Relaxed point defects in Zr3TiO8 (I-42m)

Each is one defect in a periodic cell, named by the atoms that it adds and removes. Nearby atoms may have rearranged, and its site needn't be the most stable one. Unless it was free, the lattice is the bulk crystal's, which may come from another functional.

Sb in place of one Ti atom (O40SbTi4Zr15, charge +1), loosely relaxed in r2SCAN:
60
Lattice="7.5622 2.5207 -5.2308 -2.5207 7.5622 -5.2308 7.5622 2.5207 5.2308" pbc="T T T"
O 3.992 9.034 -8.835
Zr 5.042 7.549 -7.87
Zr 7.563 10.084 -7.857
O 3.571 6.516 -6.871
O 1.479 8.611 -6.857
O 6.461 8.659 -6.836
O 6.181 6.169 -6.212
O 3.899 8.943 -6.219
O 8.958 8.961 -6.201
Ti 5.057 5.058 -5.236
Zr 2.499 7.523 -5.221
Zr 7.605 7.537 -5.244
Ti 10.064 10.098 -5.229
O 6.159 3.932 -4.254
O -1.114 6.154 -4.255
O 3.926 6.17 -4.263
O 8.971 6.155 -4.274
O 11.202 8.972 -4.276
O 8.952 11.219 -4.251
O 6.184 8.936 -4.247
O 3.564 3.572 -3.593
O 8.618 3.572 -3.609
O 1.479 6.514 -3.593
O 6.515 6.52 -3.607
O 8.61 8.612 -3.594
O 3.626 8.67 -3.633
Zr 5.037 2.517 -2.629
Zr 2.521 5.042 -2.617
Zr 7.564 5.052 -2.638
Zr 5.044 7.558 -2.608
Zr 10.082 7.563 -2.618
Zr 7.576 10.083 -2.6
O 6.145 3.939 -1.603
O 1.054 3.996 -1.641
O 11.127 3.988 -1.626
O 3.993 6.083 -1.643
O 9.038 6.085 -1.642
O 6.093 9.03 -1.63
O 1.414 1.401 -0.982
O 3.652 3.635 -0.968
O 8.703 3.66 -0.99
O 6.428 6.428 -0.984
O 11.493 6.443 -0.958
O 3.632 8.675 -0.98
O 8.678 8.675 -0.959
Ti 2.537 2.504 0.002
Sb 7.563 2.521 0.003
Zr 5.001 5.066 -0.013
Zr 10.108 5.079 0.009
Ti 7.545 7.543 -0.005
O 3.656 1.386 0.978
O 6.418 3.665 0.985
O 8.683 6.434 0.965
O 8.978 3.935 1.597
O 3.999 3.997 1.641
O 6.099 6.089 1.621
Zr 5.028 2.521 2.634
Zr 7.558 5.045 2.625
O 6.514 3.571 3.6
Zr 7.562 2.521 5.228

Sb in place of one Ti atom (O40SbTi4Zr15, charge -1), loosely relaxed in r2SCAN:
60
Lattice="7.5622 2.5207 -5.2308 -2.5207 7.5622 -5.2308 7.5622 2.5207 5.2308" pbc="T T T"
O 4.012 9.035 -8.873
Zr 5.003 7.581 -7.841
Zr 7.563 10.097 -7.846
O 1.349 8.649 -6.881
O 6.465 8.646 -6.827
O 3.747 8.816 -6.359
O 6.188 6.14 -6.194
O 8.954 8.934 -6.191
Zr 2.479 7.529 -5.271
Ti 10.08 10.088 -5.27
Ti 5.066 5.044 -5.205
Zr 7.593 7.509 -5.207
Sb 5.055 10.074 -5.24
O 6.139 3.869 -4.252
O 8.945 6.118 -4.289
O 3.907 6.165 -4.283
O 11.243 8.991 -4.285
O 8.997 11.224 -4.285
O -1.077 6.207 -4.249
O 6.306 8.774 -4.118
O 8.616 3.561 -3.651
O 3.574 3.566 -3.581
O 6.476 6.376 -3.6
O 1.486 6.505 -3.58
O 11.48 6.48 -3.614
O 8.708 8.632 -3.612
O 3.613 8.652 -3.646
Zr 5.052 2.486 -2.62
Zr 2.526 5.031 -2.623
Zr 7.614 4.999 -2.612
Zr 5.073 7.558 -2.635
Zr 10.091 7.552 -2.626
Zr 7.536 10.026 -2.638
O 11.265 3.941 -1.652
O 1.052 3.991 -1.669
O 3.992 6.085 -1.664
O 6.143 3.946 -1.6
O 9.014 6.167 -1.636
O 11.162 8.938 -1.631
O 6.086 9.034 -1.602
O 8.871 3.769 -1.129
O 1.364 1.423 -1
O 3.658 3.656 -0.962
O 11.527 6.404 -0.96
O 6.423 6.454 -0.966
O 3.69 8.644 -0.994
O 8.646 8.703 -0.96
Ti 2.541 2.49 -0.043
Zr 5.026 5.08 0.023
Zr 10.141 5.055 -0.04
Ti 7.545 7.542 0.032
Zr 5.047 10.077 -0.007
O 3.634 1.368 0.945
O 8.713 6.42 0.939
O 6.316 3.819 1.116
O 9.007 3.937 1.582
O 6.152 6.216 1.628
Zr 5.082 2.559 2.599
Zr 7.548 5.028 2.594
O 6.527 3.56 3.631

Sb in place of one Ti atom (O40SbTi4Zr15, atomic moments summing to 0.9 μB), loosely relaxed in r2SCAN:
60
Lattice="7.5622 2.5207 -5.2308 -2.5207 7.5622 -5.2308 7.5622 2.5207 5.2308" pbc="T T T"
O 3.995 9.044 -8.857
Zr 5.026 7.577 -7.861
Zr 7.568 10.102 -7.851
O 1.428 8.626 -6.873
O 6.476 8.652 -6.841
O 3.832 8.885 -6.287
O 6.185 6.167 -6.203
O 8.964 8.951 -6.199
Ti 10.072 10.107 -5.255
Ti 5.067 5.054 -5.225
Zr 2.495 7.533 -5.247
Zr 7.603 7.533 -5.227
O 6.16 3.916 -4.252
O 8.963 6.144 -4.283
O -1.102 6.176 -4.254
O 3.926 6.174 -4.277
O 11.215 8.991 -4.288
O 8.966 11.223 -4.27
O 6.243 8.865 -4.189
O 3.57 3.575 -3.588
O 8.625 3.573 -3.636
O 1.485 6.519 -3.588
O 6.51 6.466 -3.599
O 8.651 8.622 -3.602
O 3.617 8.656 -3.635
Zr 5.04 2.509 -2.622
Zr 2.523 5.044 -2.623
Zr 7.591 5.028 -2.624
Zr 5.058 7.561 -2.621
Zr 10.084 7.567 -2.622
Zr 7.556 10.068 -2.621
O 1.057 3.994 -1.654
O 3.998 6.082 -1.659
O 6.139 3.953 -1.608
O 11.195 3.975 -1.64
O 9.032 6.13 -1.641
O 6.097 9.031 -1.619
O 11.144 9.002 -1.643
O 8.789 3.722 -1.062
O 1.398 1.408 -0.998
O 3.659 3.644 -0.963
O 6.43 6.441 -0.974
O 11.511 6.435 -0.959
O 3.664 8.67 -0.988
O 8.668 8.692 -0.958
Ti 2.533 2.501 -0.021
Sb 7.571 2.528 -0.008
Zr 5.013 5.08 0.004
Zr 10.124 5.077 -0.017
Ti 7.547 7.551 0.004
Zr 5.048 10.082 -0.009
O 3.65 1.39 0.96
O 6.362 3.737 1.045
O 8.696 6.437 0.953
O 3.965 3.994 1.633
O 8.993 3.95 1.589
O 6.111 6.145 1.63
Zr 5.059 2.542 2.612
Zr 7.552 5.047 2.606
O 6.52 3.577 3.616
